Relaxed structures from a DFT study of an adlayer of CHC on Si-terminated Mo3Si(110)

They can include metastable forms and reference structures, such as a clean host or a free molecule. Learned potentials proposed many of the starting structures, and made any amorphous part.

A slab (C34H17Mo48Si24), relaxed in rev-vdW-DF2 with the first 32 atoms held:
123
Lattice="11.9807 0 0 -3.9936 11.2955 0 0 0 25" pbc="T T F"
Si 5.99 0 6
Si 9.984 1.412 6
Si 1.997 2.824 6
Si 5.99 4.236 6
Si -1.997 5.648 6
Si 1.997 7.06 6
Si 5.99 8.472 6
Si -1.997 9.884 6
Mo 0.499 0.706 6.865
Mo 3.494 0.706 6.865
Mo -0.499 3.53 6.865
Mo 8.486 3.53 6.865
Mo 4.493 6.354 6.865
Mo 7.488 6.354 6.865
Mo 0.499 9.178 6.865
Mo 3.494 9.178 6.865
Mo 7.987 0.706 7.729
Mo 5.99 2.118 7.729
Mo 3.994 3.53 7.729
Mo 1.997 4.942 7.729
Mo 0 6.354 7.729
Mo -1.997 7.766 7.729
Mo 7.987 9.178 7.729
Mo 5.99 10.589 7.729
Mo 1.498 2.118 8.594
Mo 10.483 2.118 8.594
Mo 6.489 4.942 8.594
Mo 9.485 4.942 8.594
Mo 2.496 7.766 8.594
Mo 5.491 7.766 8.594
Mo -1.498 10.589 8.594
Mo 1.498 10.589 8.594
Si 4.007 1.446 9.376
Si 7.95 2.786 9.419
Si 0.024 4.237 9.432
Si 8 7.121 9.422
Si -0.002 8.443 9.368
Si 7.927 11.276 9.446
Si 3.984 5.609 9.501
Si 3.994 9.923 9.472
Mo -2.492 9.119 10.308
Mo 6.482 0.793 10.353
Mo 5.471 3.53 10.432
Mo -1.403 6.306 10.436
Mo 1.531 6.283 10.403
Mo 9.437 0.731 10.469
Mo 2.602 3.512 10.497
Mo 6.437 9.262 10.477
Mo 7.989 4.976 10.906
Mo 1.992 0.645 11.002
Mo -0.015 10.644 11.048
Mo 0.03 2.16 11.092
Mo 9.931 3.471 11.071
Mo 6.024 6.427 11.06
Mo 3.917 7.784 11.082
Mo 1.922 9.226 11.087
Mo -0.391 8.02 11.952
Mo 4.281 1.936 12.068
Mo 7.751 10.663 12.13
Mo 0.922 4.545 12.196
Mo 8.654 7.63 12.165
Mo 7.423 2.299 12.255
Mo 4.096 10.611 12.259
C 1.824 2.349 12.559
Mo 3.852 5.121 12.67
C 5.879 9.565 12.718
C 8.479 4.163 12.83
C -1.632 6.32 12.763
C 4.998 6.969 12.843
C -0.697 3.4 12.878
Si 1.824 6.923 12.934
Si -1.907 9.881 12.912
Si 6.082 4.376 12.969
Si 9.921 1.304 13.114
C 0.71 1.434 13.12
C 7.616 5.363 13.056
C 2.344 9.721 13.142
C 3.654 7.253 13.236
C 1.359 8.707 13.236
C 4.296 0.187 13.359
Si 10.136 4.654 13.536
C -1.576 7.488 13.548
C 6.001 10.774 13.511
C 8.421 9.395 13.604
C -0.482 2.169 13.727
C 4.334 3.15 13.717
H 1.092 0.645 13.786
C 7.542 0.718 13.8
C 5.687 2.698 13.798
H 7.875 6.091 13.837
Si 6.012 8.152 13.906
H 0.478 8.952 13.866
C 2.147 4.721 14.034
C -0.721 10.819 14
C 8.456 1.708 14.188
Si 2.615 2.983 14.22
C 1.201 5.721 14.209
H 3.542 7.733 14.223
C 7.817 8.279 14.234
Si 1.983 11.206 14.192
C 4.721 5.269 14.615
H -1.632 7.553 14.639
H 6 10.647 14.605
H 5.99 2.237 14.749
H -0.374 2.353 14.815
H 8.346 2.383 15.046
H 0.417 5.748 14.975
H 8.299 7.77 15.081
H -0.642 10.563 15.073
C 10.09 4.676 15.371
C 5.134 8.529 15.49
C 2.172 1.994 15.697
C 5.219 5.416 15.73
C 1.718 10.841 15.978
C 4.629 8.904 16.534
C 10.013 4.684 16.586
H 5.638 5.552 16.707
C 1.895 1.465 16.758
C 1.494 10.732 17.17
H 4.15 9.234 17.433
H 1.651 0.981 17.682
H 9.953 4.689 17.656
H 1.301 10.629 18.219

A slab (C34H17Mo48Si24), relaxed in rev-vdW-DF2 with the first 32 atoms held:
123
Lattice="11.9807 0 0 -3.9936 11.2955 0 0 0 25" pbc="T T F"
Si 5.99 0 6
Si 9.984 1.412 6
Si 1.997 2.824 6
Si 5.99 4.236 6
Si -1.997 5.648 6
Si 1.997 7.06 6
Si 5.99 8.472 6
Si -1.997 9.884 6
Mo 0.499 0.706 6.865
Mo 3.494 0.706 6.865
Mo -0.499 3.53 6.865
Mo 8.486 3.53 6.865
Mo 4.493 6.354 6.865
Mo 7.488 6.354 6.865
Mo 0.499 9.178 6.865
Mo 3.494 9.178 6.865
Mo 7.987 0.706 7.729
Mo 5.99 2.118 7.729
Mo 3.994 3.53 7.729
Mo 1.997 4.942 7.729
Mo 0 6.354 7.729
Mo -1.997 7.766 7.729
Mo 7.987 9.178 7.729
Mo 5.99 10.589 7.729
Mo 1.498 2.118 8.594
Mo 10.483 2.118 8.594
Mo 6.489 4.942 8.594
Mo 9.485 4.942 8.594
Mo 2.496 7.766 8.594
Mo 5.491 7.766 8.594
Mo -1.498 10.589 8.594
Mo 1.498 10.589 8.594
Si 4.007 1.446 9.375
Si 7.95 2.786 9.418
Si 0.023 4.237 9.432
Si 7.998 7.122 9.422
Si -0.003 8.443 9.367
Si 7.925 11.277 9.447
Si 3.984 5.609 9.502
Si 3.993 9.923 9.473
Mo -2.494 9.121 10.308
Mo 6.481 0.794 10.354
Mo 5.47 3.53 10.432
Mo -1.406 6.308 10.435
Mo 1.529 6.284 10.402
Mo 9.436 0.732 10.47
Mo 2.601 3.513 10.497
Mo 6.435 9.264 10.477
Mo 7.989 4.975 10.903
Mo 1.992 0.646 11.001
Mo -0.016 10.644 11.047
Mo 0.029 2.16 11.095
Mo 9.93 3.471 11.072
Mo 6.024 6.426 11.063
Mo 3.915 7.784 11.082
Mo 1.92 9.225 11.086
Mo -0.394 8.022 11.951
Mo 4.28 1.935 12.067
Mo 7.748 10.666 12.13
Mo 0.918 4.545 12.196
Mo 8.649 7.633 12.164
Mo 7.419 2.301 12.259
Mo 4.091 10.615 12.261
C 1.812 2.348 12.563
Mo 3.848 5.121 12.67
C 5.875 9.57 12.717
C 8.471 4.167 12.83
C -1.638 6.325 12.762
C 4.994 6.971 12.843
C -0.704 3.407 12.883
Si 1.819 6.923 12.933
Si -1.911 9.883 12.911
Si 6.078 4.376 12.969
C 7.608 5.37 13.05
Si 9.914 1.309 13.118
C 0.695 1.438 13.126
C 2.34 9.721 13.142
C 3.65 7.254 13.235
C 1.355 8.707 13.235
C 4.292 0.187 13.357
Si 10.126 4.66 13.537
C -1.582 7.494 13.547
C 5.998 10.779 13.51
C 8.416 9.398 13.605
C -0.492 2.176 13.735
C 4.327 3.149 13.715
H 1.073 0.643 13.787
C 7.535 0.719 13.806
C 5.681 2.699 13.8
H 7.866 6.098 13.832
Si 6.007 8.156 13.905
H 0.473 8.953 13.863
C 2.142 4.722 14.034
C -0.726 10.823 13.999
C 8.448 1.71 14.193
Si 2.608 2.983 14.219
C 1.196 5.722 14.209
H 3.536 7.734 14.222
C 7.811 8.283 14.234
Si 1.977 11.204 14.193
C 4.715 5.271 14.615
H -1.639 7.558 14.638
H 5.999 10.651 14.605
H 5.982 2.239 14.751
H -0.386 2.361 14.823
H 0.412 5.748 14.975
H 8.338 2.385 15.051
H 8.293 7.773 15.08
H -0.651 10.574 15.073
C 10.074 4.696 15.372
C 5.125 8.535 15.488
C 2.168 1.996 15.697
C 5.212 5.42 15.731
C 1.702 10.829 15.976
C 4.612 8.91 16.527
C 9.994 4.722 16.587
H 5.626 5.557 16.709
C 1.896 1.468 16.761
C 1.459 10.712 17.164
H 4.127 9.24 17.423
H 1.656 0.986 17.687
H 9.933 4.741 17.657
H 1.25 10.6 18.209

A slab (C34H17Mo48Si24), relaxed in rev-vdW-DF2 with the first 32 atoms held:
123
Lattice="11.9807 0 0 -3.9936 11.2955 0 0 0 25" pbc="T T F"
Si 5.99 0 6
Si 9.984 1.412 6
Si 1.997 2.824 6
Si 5.99 4.236 6
Si -1.997 5.648 6
Si 1.997 7.06 6
Si 5.99 8.472 6
Si -1.997 9.884 6
Mo 0.499 0.706 6.865
Mo 3.494 0.706 6.865
Mo -0.499 3.53 6.865
Mo 8.486 3.53 6.865
Mo 4.493 6.354 6.865
Mo 7.488 6.354 6.865
Mo 0.499 9.178 6.865
Mo 3.494 9.178 6.865
Mo 7.987 0.706 7.729
Mo 5.99 2.118 7.729
Mo 3.994 3.53 7.729
Mo 1.997 4.942 7.729
Mo 0 6.354 7.729
Mo -1.997 7.766 7.729
Mo 7.987 9.178 7.729
Mo 5.99 10.589 7.729
Mo 1.498 2.118 8.594
Mo 10.483 2.118 8.594
Mo 6.489 4.942 8.594
Mo 9.485 4.942 8.594
Mo 2.496 7.766 8.594
Mo 5.491 7.766 8.594
Mo -1.498 10.589 8.594
Mo 1.498 10.589 8.594
Si 3.987 1.451 9.405
Si 7.956 2.802 9.429
Si 0.024 4.24 9.408
Si 8.012 7.114 9.414
Si 0.001 8.452 9.373
Si 7.925 11.268 9.424
Si 3.978 5.582 9.484
Si 3.997 9.903 9.463
Mo 6.477 0.793 10.342
Mo -2.472 9.101 10.331
Mo 9.43 0.703 10.444
Mo 5.445 3.537 10.435
Mo -1.422 6.322 10.377
Mo 1.565 6.275 10.373
Mo 6.469 9.245 10.48
Mo 2.523 3.496 10.567
Mo 1.942 0.635 11.033
Mo -0.008 2.17 11.043
Mo 7.973 5.002 10.954
Mo 6.016 6.448 10.992
Mo 9.94 3.492 11.063
Mo 3.921 7.755 11.104
Mo 1.942 9.221 11.092
Mo -0.002 10.64 11.066
Mo -0.369 7.973 11.947
Mo 4.301 1.957 12.109
Mo 0.385 4.918 12.121
Mo 7.728 10.632 12.112
Mo 7.46 2.292 12.217
Mo 8.762 7.556 12.204
Mo 4.129 10.588 12.233
C 2.108 2.149 12.523
Mo 3.868 5.091 12.667
C 5.882 9.486 12.723
C 8.578 4.126 12.843
C -1.435 6.183 12.783
C -0.612 3.265 12.898
Si 6.117 4.395 12.905
C 5.067 6.88 12.864
Si -1.874 9.861 12.903
Si 10.006 1.224 13.032
Si 1.889 6.915 12.959
C 0.968 1.333 13.079
C 2.39 9.711 13.148
C 7.698 5.272 13.153
C 3.727 7.229 13.235
C 1.422 8.68 13.256
C 4.335 0.177 13.351
C 5.988 10.696 13.509
C -0.305 2.011 13.633
Si 10.213 4.514 13.615
C -1.556 7.358 13.561
C 8.468 9.363 13.582
H 1.318 0.626 13.847
C 7.608 0.73 13.758
C 5.774 2.749 13.823
C 4.427 3.198 13.779
C 2.043 4.597 13.808
H 7.97 6.029 13.904
Si 6.076 8.082 13.909
H 0.523 8.919 13.864
C -0.655 10.768 13.991
C 8.561 1.697 14.121
C 1.186 5.643 14.132
Si 2.697 2.948 14.197
H 3.61 7.723 14.215
C 7.88 8.255 14.236
Si 2.046 11.221 14.168
H 5.984 10.592 14.605
H -0.22 2.111 14.734
C 4.295 5.257 14.744
H -1.536 7.443 14.651
H 6.115 2.284 14.758
H 8.483 2.369 14.986
H 0.48 5.698 14.969
H 8.364 7.782 15.102
H -0.546 10.467 15.05
C 10.2 4.579 15.439
C 5.22 8.449 15.509
C 2.262 1.995 15.701
C 4.546 5.368 15.939
C 1.798 10.887 15.963
C 4.731 8.857 16.548
C 10.122 4.593 16.654
C 1.994 1.477 16.77
H 4.761 5.495 16.98
C 1.597 10.791 17.16
H 4.264 9.207 17.446
H 1.759 1.004 17.703
H 10.06 4.608 17.723
H 1.423 10.701 18.214

A slab (C34H17Mo48Si24), relaxed in rev-vdW-DF2 with the first 32 atoms held:
123
Lattice="11.9807 0 0 -3.9936 11.2955 0 0 0 25" pbc="T T F"
Si 5.99 0 6
Si 9.984 1.412 6
Si 1.997 2.824 6
Si 5.99 4.236 6
Si -1.997 5.648 6
Si 1.997 7.06 6
Si 5.99 8.472 6
Si -1.997 9.884 6
Mo 0.499 0.706 6.865
Mo 3.494 0.706 6.865
Mo -0.499 3.53 6.865
Mo 8.486 3.53 6.865
Mo 4.493 6.354 6.865
Mo 7.488 6.354 6.865
Mo 0.499 9.178 6.865
Mo 3.494 9.178 6.865
Mo 7.987 0.706 7.729
Mo 5.99 2.118 7.729
Mo 3.994 3.53 7.729
Mo 1.997 4.942 7.729
Mo 0 6.354 7.729
Mo -1.997 7.766 7.729
Mo 7.987 9.178 7.729
Mo 5.99 10.589 7.729
Mo 1.498 2.118 8.594
Mo 10.483 2.118 8.594
Mo 6.489 4.942 8.594
Mo 9.485 4.942 8.594
Mo 2.496 7.766 8.594
Mo 5.491 7.766 8.594
Mo -1.498 10.589 8.594
Mo 1.498 10.589 8.594
Si 4.016 1.441 9.384
Si 7.946 2.786 9.427
Si 8.016 7.106 9.416
Si -0.005 8.437 9.357
Si 3.984 9.912 9.445
Si 11.928 0.004 9.465
Si 0.016 4.209 9.461
Si 3.979 5.604 9.492
Mo 6.481 0.823 10.348
Mo -2.487 9.122 10.311
Mo 9.387 0.708 10.395
Mo 5.459 3.514 10.402
Mo -1.41 6.324 10.447
Mo 1.522 6.276 10.407
Mo 2.572 3.479 10.539
Mo 6.473 9.248 10.486
Mo 7.963 4.97 10.939
Mo 2.004 0.625 10.995
Mo 6.057 6.434 11.045
Mo 3.944 7.78 11.043
Mo 0.009 10.641 11.027
Mo 9.894 3.521 11.079
Mo 1.931 9.199 11.064
Mo -0.036 2.138 11.293
Mo -0.312 8.006 11.935
Mo 8.66 7.667 12.132
Mo 4.205 10.479 12.108
Mo 4.339 2.008 12.153
Mo 0.893 4.604 12.234
Mo 7.722 10.639 12.158
Mo 3.769 5.197 12.369
Mo 7.43 2.182 12.534
C 1.965 2.294 12.536
C -1.67 6.407 12.796
C 5.05 6.983 12.8
C 5.91 9.543 12.814
C 1.125 1.139 12.857
C -0.737 3.478 12.871
C 8.497 4.12 12.893
Si 5.912 4.237 12.903
Si 9.725 1.21 12.95
Si 1.858 6.963 13.015
C 2.505 9.746 13.047
Si -1.83 9.789 12.984
C 4.313 0.037 13.112
C 7.487 5.17 13.118
C 3.725 7.272 13.19
C 1.503 8.769 13.298
C 11.114 2.248 13.547
C -1.517 7.598 13.548
Si 6.166 0.246 13.614
Si 10.112 4.755 13.573
C 8.451 9.376 13.622
C 5.942 10.774 13.587
C 5.721 2.557 13.764
H 1.091 0.778 13.889
C 2.307 4.669 13.881
H 7.677 5.955 13.864
Si 6.077 8.097 13.933
H 0.657 9.092 13.93
C -0.603 10.774 13.979
Si 2.788 2.949 14.205
H 3.616 7.732 14.189
C 4.719 5.099 14.328
C 1.387 5.661 14.254
C 7.868 8.245 14.253
C 8.384 1.927 14.422
H -0.344 2.063 14.495
C 4.554 2.342 14.498
H -1.594 7.654 14.639
H 5.926 10.683 14.683
H 0.685 5.601 15.093
H 8.376 7.713 15.069
H -0.459 10.739 15.074
H 4.506 1.513 15.221
C 10.187 4.894 15.401
C 2.229 11.29 15.449
C 5.062 5.29 15.496
C 5.213 8.343 15.55
C 8.735 1.902 15.603
C 1.895 2.157 15.619
H 5.385 5.395 16.512
C 1.323 1.736 16.609
H 9.048 1.866 16.626
C -1.799 5.126 16.596
C 4.742 8.624 16.638
C 2.083 10.988 16.62
H 0.817 1.353 17.472
H 4.302 8.867 17.583
H -1.798 5.31 17.652
H 1.983 10.745 17.659

A slab (C34H17Mo48Si24), relaxed in rev-vdW-DF2 with the first 32 atoms held:
123
Lattice="11.9807 0 0 -3.9936 11.2955 0 0 0 25" pbc="T T F"
Si 5.99 0 6
Si 9.984 1.412 6
Si 1.997 2.824 6
Si 5.99 4.236 6
Si -1.997 5.648 6
Si 1.997 7.06 6
Si 5.99 8.472 6
Si -1.997 9.884 6
Mo 0.499 0.706 6.865
Mo 3.494 0.706 6.865
Mo -0.499 3.53 6.865
Mo 8.486 3.53 6.865
Mo 4.493 6.354 6.865
Mo 7.488 6.354 6.865
Mo 0.499 9.178 6.865
Mo 3.494 9.178 6.865
Mo 7.987 0.706 7.729
Mo 5.99 2.118 7.729
Mo 3.994 3.53 7.729
Mo 1.997 4.942 7.729
Mo 0 6.354 7.729
Mo -1.997 7.766 7.729
Mo 7.987 9.178 7.729
Mo 5.99 10.589 7.729
Mo 1.498 2.118 8.594
Mo 10.483 2.118 8.594
Mo 6.489 4.942 8.594
Mo 9.485 4.942 8.594
Mo 2.496 7.766 8.594
Mo 5.491 7.766 8.594
Mo -1.498 10.589 8.594
Mo 1.498 10.589 8.594
Si -0.006 8.438 9.343
Si 4.011 1.453 9.372
Si 7.957 2.801 9.436
Si 8.011 7.101 9.412
Si 3.988 9.893 9.443
Si 11.915 0.004 9.469
Si 0.017 4.207 9.466
Si 3.97 5.574 9.497
Mo 6.473 0.823 10.343
Mo -2.498 9.115 10.333
Mo 9.384 0.701 10.38
Mo 5.465 3.539 10.425
Mo -1.433 6.34 10.391
Mo 1.555 6.279 10.387
Mo 6.462 9.229 10.491
Mo 2.501 3.451 10.581
Mo 2.013 0.597 10.973
Mo 7.957 4.984 10.963
Mo 6.024 6.451 11.017
Mo 1.947 9.2 11.05
Mo -0.011 10.601 11.025
Mo 9.937 3.544 11.101
Mo 3.937 7.744 11.085
Mo 0.015 2.155 11.33
Mo -0.319 8.007 11.908
Mo 4.365 1.95 12.073
Mo 4.216 10.48 12.093
Mo 7.686 10.655 12.141
Mo 0.39 4.976 12.182
Mo 8.72 7.609 12.168
C 1.986 2.123 12.541
Mo 7.437 2.257 12.454
Mo 3.813 5.109 12.658
C -1.506 6.335 12.793
C 5.904 9.523 12.818
C 1.126 1.014 12.861
Si 9.705 1.209 12.923
C -0.715 3.407 12.942
C 8.545 4.149 12.898
Si 6.046 4.37 12.934
C 5.069 6.896 12.873
Si 1.893 7.025 12.986
Si -1.808 9.789 13.002
C 2.485 9.814 13.036
C 4.272 0.104 13.145
C 7.617 5.275 13.151
C 3.739 7.261 13.241
C 1.516 8.816 13.298
C -1.533 7.565 13.534
Si 6.139 0.307 13.577
C 11.101 2.183 13.601
C 8.466 9.389 13.599
C 5.915 10.764 13.576
Si 10.142 4.718 13.653
C 4.297 3.166 13.756
C 1.965 4.67 13.808
H 1.059 0.675 13.9
C 5.654 2.77 13.945
H 7.863 6.064 13.875
Si 6.084 8.085 13.949
H 0.661 9.115 13.929
C -0.615 10.817 14.008
Si 2.535 2.988 14.156
C 1.178 5.77 14.158
H 3.633 7.744 14.228
C 7.887 8.267 14.243
C 8.316 1.944 14.36
H -0.378 1.961 14.555
H -1.566 7.623 14.627
C 4.262 5.252 14.731
H 5.901 10.69 14.673
H 5.937 2.37 14.925
H 0.479 5.85 14.998
H 8.401 7.763 15.074
H -0.465 10.806 15.099
C 6.12 0.131 15.421
C 8.643 1.917 15.549
C 10.169 4.894 15.47
C 5.24 8.418 15.561
C 2.005 2.062 15.654
C 4.523 5.345 15.926
H 8.939 1.86 16.577
C 4.761 8.819 16.607
C 1.886 11.203 16.595
C 1.627 1.543 16.689
C 10.14 5.095 16.67
H 4.75 5.455 16.966
H 4.307 9.157 17.517
H 1.298 1.075 17.596
H 1.704 11.029 17.636
H 10.118 5.257 17.729

A slab (C34H17Mo48Si24), relaxed in rev-vdW-DF2 with the first 32 atoms held:
123
Lattice="11.9807 0 0 -3.9936 11.2955 0 0 0 25" pbc="T T F"
Si 5.99 0 6
Si 9.984 1.412 6
Si 1.997 2.824 6
Si 5.99 4.236 6
Si -1.997 5.648 6
Si 1.997 7.06 6
Si 5.99 8.472 6
Si -1.997 9.884 6
Mo 0.499 0.706 6.865
Mo 3.494 0.706 6.865
Mo -0.499 3.53 6.865
Mo 8.486 3.53 6.865
Mo 4.493 6.354 6.865
Mo 7.488 6.354 6.865
Mo 0.499 9.178 6.865
Mo 3.494 9.178 6.865
Mo 7.987 0.706 7.729
Mo 5.99 2.118 7.729
Mo 3.994 3.53 7.729
Mo 1.997 4.942 7.729
Mo 0 6.354 7.729
Mo -1.997 7.766 7.729
Mo 7.987 9.178 7.729
Mo 5.99 10.589 7.729
Mo 1.498 2.118 8.594
Mo 10.483 2.118 8.594
Mo 6.489 4.942 8.594
Mo 9.485 4.942 8.594
Mo 2.496 7.766 8.594
Mo 5.491 7.766 8.594
Mo -1.498 10.589 8.594
Mo 1.498 10.589 8.594
Si -0.005 8.446 9.336
Si 4.009 1.448 9.359
Si 7.952 2.793 9.446
Si 7.995 7.101 9.424
Si 3.995 9.898 9.445
Si 11.907 0.006 9.466
Si 0.011 4.207 9.464
Si 3.978 5.585 9.483
Mo -2.504 9.109 10.339
Mo 9.39 0.709 10.39
Mo 6.456 0.826 10.356
Mo 5.45 3.543 10.415
Mo -1.432 6.349 10.365
Mo 1.556 6.263 10.37
Mo 6.463 9.224 10.5
Mo 2.479 3.491 10.586
Mo 2.011 0.589 10.948
Mo 7.962 4.977 10.954
Mo 1.967 9.218 11.04
Mo 0.004 10.604 11.044
Mo 9.944 3.56 11.1
Mo 6.017 6.415 11.061
Mo 3.964 7.731 11.104
Mo 0.038 2.188 11.342
Mo -0.299 7.99 11.885
Mo 4.275 2 12.023
Mo 4.247 10.492 12.105
Mo 7.68 10.674 12.124
Mo 8.733 7.614 12.196
Mo 0.476 5.037 12.296
Mo 7.511 2.281 12.436
C 2.067 2.034 12.515
C 1.124 1.004 12.847
Mo 3.708 5.21 12.843
C -1.47 6.355 12.81
Si 2.001 7.125 12.767
Si 9.752 1.247 12.927
C -0.727 3.458 12.92
C 8.511 4.205 12.916
C 5.93 9.553 12.86
Si 6.022 4.42 12.967
C 5.148 6.956 12.953
Si -1.781 9.796 12.977
C 2.495 9.879 13.037
C 4.311 0.185 13.147
C 7.602 5.359 13.107
C 3.853 7.41 13.256
C 1.576 8.838 13.323
C -1.505 7.596 13.535
Si 6.174 0.394 13.574
C 11.152 2.229 13.588
C 8.507 9.429 13.593
C 5.935 10.805 13.593
Si 10.129 4.747 13.657
C 4.432 3.043 13.801
C 1.836 4.357 13.756
H 7.841 6.16 13.824
H 1.056 0.652 13.882
H 0.705 9.095 13.95
Si 6.142 8.147 14.031
C -0.555 10.806 13.963
C 5.849 2.947 14.069
C 1.717 5.69 14.075
Si 2.688 2.818 14.171
H 3.668 7.904 14.22
C 8.388 1.994 14.349
C 7.947 8.322 14.275
H -0.298 2.031 14.53
H -1.514 7.657 14.629
H 5.927 10.752 14.692
C 4.315 5.291 14.858
H -0.348 10.674 15.039
H 6.222 2.806 15.088
H 1.682 6.111 15.091
H 8.48 7.831 15.101
C 6.145 0.227 15.419
C 8.721 1.977 15.537
C -1.697 4.93 15.466
C 2.126 1.887 15.645
C 5.305 8.49 15.64
C 4.605 5.377 16.046
C 5.901 0.035 16.597
H 9.03 1.927 16.562
C 1.725 1.358 16.666
C -1.575 5.154 16.656
C 4.82 8.897 16.681
H 4.876 5.481 17.076
H 1.373 0.877 17.557
H 4.364 9.241 17.586
H 1.723 11.188 17.643
H -1.47 5.333 17.708

A slab (C36H18Mo48Si24), relaxed in rev-vdW-DF2 with the first 32 atoms held:
126
Lattice="11.9807 0 0 -3.9936 11.2955 0 0 0 25" pbc="T T F"
Si 5.99 0 6
Si 9.984 1.412 6
Si 1.997 2.824 6
Si 5.99 4.236 6
Si -1.997 5.648 6
Si 1.997 7.06 6
Si 5.99 8.472 6
Si -1.997 9.884 6
Mo 0.499 0.706 6.865
Mo 3.494 0.706 6.865
Mo -0.499 3.53 6.865
Mo 8.486 3.53 6.865
Mo 4.493 6.354 6.865
Mo 7.488 6.354 6.865
Mo 0.499 9.178 6.865
Mo 3.494 9.178 6.865
Mo 7.987 0.706 7.729
Mo 5.99 2.118 7.729
Mo 3.994 3.53 7.729
Mo 1.997 4.942 7.729
Mo 0 6.354 7.729
Mo -1.997 7.766 7.729
Mo 7.987 9.178 7.729
Mo 5.99 10.589 7.729
Mo 1.498 2.118 8.594
Mo 10.483 2.118 8.594
Mo 6.489 4.942 8.594
Mo 9.485 4.942 8.594
Mo 2.496 7.766 8.594
Mo 5.491 7.766 8.594
Mo -1.498 10.589 8.594
Mo 1.498 10.589 8.594
Si 0 4.247 9.393
Si 3.96 5.629 9.389
Si 8.015 7.121 9.361
Si -0.026 8.453 9.409
Si 4.043 1.388 9.473
Si 7.976 2.792 9.451
Si 4.009 9.89 9.46
Si 7.99 11.278 9.475
Mo 5.417 3.452 10.311
Mo 1.434 6.33 10.318
Mo -2.511 9.104 10.335
Mo 6.628 0.665 10.421
Mo 9.482 0.67 10.372
Mo -1.448 6.443 10.435
Mo 2.556 3.541 10.514
Mo 6.505 9.214 10.484
Mo 7.998 5.075 10.928
Mo 5.991 6.371 10.967
Mo 2.059 0.773 11.116
Mo -0.046 2.211 11.108
Mo 10.012 3.638 11.133
Mo 3.916 7.754 11.094
Mo 1.961 9.086 11.097
Mo -0.043 10.534 11.117
Mo 7.667 2.602 12.143
Mo 0.43 4.782 12.096
Mo 3.621 5.189 12.074
Mo 8.387 7.659 12.195
Mo 7.625 10.883 12.2
C 5.782 8.119 12.368
Mo 4.49 10.27 12.384
C 6.889 0.586 12.549
Mo 5.021 1.514 12.479
C 1.794 2.592 12.506
Si 5.892 4.36 12.602
Mo -0.436 7.904 12.582
Si -2.106 9.982 12.679
C 8.781 4.339 12.783
C 5.03 6.954 12.774
Si 9.817 1.362 12.941
C 0.951 1.459 12.855
Si 1.838 6.873 12.88
C 0.876 9.672 12.939
C 8.143 5.63 13.03
Si -1.676 5.517 13.309
C 0.393 10.996 13.265
C 7.967 0.881 13.451
C 6.339 2.996 13.75
H 4.998 6.697 13.833
C -2.552 8.199 13.754
Si 6.593 9.097 13.819
H 0.778 1.264 13.918
H 7.476 5.725 13.91
Si 2.564 9.493 13.922
C 0.291 4.465 14.011
C 3.346 4.798 14.086
Si 2.287 3.266 14.238
C -1.611 9.047 14.216
H -0.256 11.105 14.152
C 2.753 7.684 14.298
C 7.785 10.656 14.283
C 5.465 2.197 14.38
C 4.858 9.935 14.442
H 7.776 0.916 14.527
C 0.142 7.324 14.48
C 10.156 1.923 14.658
C 0.71 3.874 15.095
C 9.939 5.488 15.127
C 3.482 5.543 15.247
C 6.78 7.868 15.18
H -1.21 9.316 15.189
C 3.387 6.976 15.282
C 2.721 1.91 15.419
H 5.146 2.037 15.408
C 2.168 10.388 15.503
C 7.95 10.614 15.511
C 0.327 7.14 15.684
C 4.943 9.995 15.681
C 10.133 2.132 15.858
C 6.773 6.987 16.022
H 0.29 3.648 16.07
H 3.574 5.037 16.222
H 3.746 7.49 16.182
C 2.785 1.032 16.264
C 9.562 5.388 16.281
H 8.05 10.565 16.577
C 1.858 10.903 16.564
H 0.55 6.892 16.701
H 5.05 9.965 16.746
H 6.781 6.202 16.751
H 10.139 2.358 16.904
H 2.879 0.243 16.983
H 9.272 5.324 17.31
H 5.61 0.072 17.498
